Relaxed surfaces of Sb2Zn4O9 (P-3c1)

Miller indices refer to the conventional cell with roughly a = 5.2 Å, c = 14.1 Å. A slab's termination, or an adsorbate's site, needn't be the most stable one. Unless it was free, the lattice is the bulk crystal's, which may come from another functional.

A (0001) slab with H added as an adsorbate (1 H, 18 O, 4 Sb and 8 Zn atoms, net moment 0.1 μB), relaxed in r2SCAN with the first 21 atoms held:
31
Lattice="5.2057 0 0 -2.6028 4.5082 0 0 0 27.6928" pbc="T T F"
Zn 0 3.005 6.532
O 1.697 0.12 6.756
O 4.253 1.41 6.756
O 1.858 2.978 6.756
Sb 0 0 7.637
Zn 2.603 1.503 8.028
O 3.712 0.007 9.088
O 0.753 1.29 9.088
O 3.344 3.211 9.088
Zn 0 3.005 9.974
Sb 0 0 10.581
O -0.765 1.577 11.401
O 1.62 3.057 11.401
O -0.855 4.382 11.401
Zn 2.603 1.503 12.28
Zn 0 3.005 12.913
O 3.458 0.126 13.791
O 0.983 1.451 13.791
O 3.368 2.932 13.791
Sb 0 0 14.612
Zn 2.603 1.503 15.219
O 1.494 0.008 16.101
O 4.446 1.264 16.089
O 1.845 3.181 16.097
Zn -0.068 2.981 16.773
Sb 2.574 4.335 17.707
O 3.573 2.771 18.351
O 0.783 4.009 18.458
Zn 2.665 1.217 18.859
H 0.458 2.066 19.299
O 0.832 1.165 19.356

A (0001) slab (18 O, 4 Sb and 8 Zn atoms), relaxed in HSE06+D4 with the first 21 atoms held:
30
Lattice="5.2057 0 0 -2.6028 4.5082 0 0 0 27.6928" pbc="T T F"
Zn 0 3.005 6.532
O 1.697 0.12 6.756
O 4.253 1.41 6.756
O 1.858 2.978 6.756
Sb 0 0 7.637
Zn 2.603 1.503 8.028
O 3.712 0.007 9.088
O 0.753 1.29 9.088
O 3.344 3.211 9.088
Zn 0 3.005 9.974
Sb 0 0 10.581
O -0.765 1.577 11.401
O 1.62 3.057 11.401
O -0.855 4.382 11.401
Zn 2.603 1.503 12.28
Zn 0 3.005 12.913
O 3.458 0.126 13.791
O 0.983 1.451 13.791
O 3.368 2.932 13.791
Sb 0 0 14.612
Zn 2.603 1.503 15.219
O -0.737 1.287 16.09
O 1.856 3.226 16.09
O -1.12 4.503 16.09
Zn 0 3.005 17.136
Sb 0 0 17.529
O 0.746 1.522 18.399
O -1.658 3.101 18.399
O 0.912 4.394 18.399
Zn 2.603 1.503 18.64

A (0001) slab with H added as an adsorbate (1 H, 18 O, 4 Sb and 8 Zn atoms, net moment 1 μB), relaxed in HSE06+D4 with the first 21 atoms held:
31
Lattice="5.2057 0 0 -2.6028 4.5082 0 0 0 27.6928" pbc="T T F"
Zn 0 3.005 6.532
O 1.697 0.12 6.756
O 4.253 1.41 6.756
O 1.858 2.978 6.756
Sb 0 0 7.637
Zn 2.603 1.503 8.028
O 3.712 0.007 9.088
O 0.753 1.29 9.088
O 3.344 3.211 9.088
Zn 0 3.005 9.974
Sb 0 0 10.581
O -0.765 1.577 11.401
O 1.62 3.057 11.401
O -0.855 4.382 11.401
Zn 2.603 1.503 12.28
Zn 0 3.005 12.913
O 3.458 0.126 13.791
O 0.983 1.451 13.791
O 3.368 2.932 13.791
Sb 0 0 14.612
Zn 2.603 1.503 15.219
O 4.45 1.259 16.05
O 1.847 3.19 16.079
O -1.112 4.502 16.063
Zn -0.071 2.971 16.733
Sb 2.575 4.317 17.676
O 3.544 2.745 18.294
O 0.787 4.003 18.413
Zn 2.651 1.194 18.842
H 0.48 2.055 19.336
O 0.846 1.159 19.414
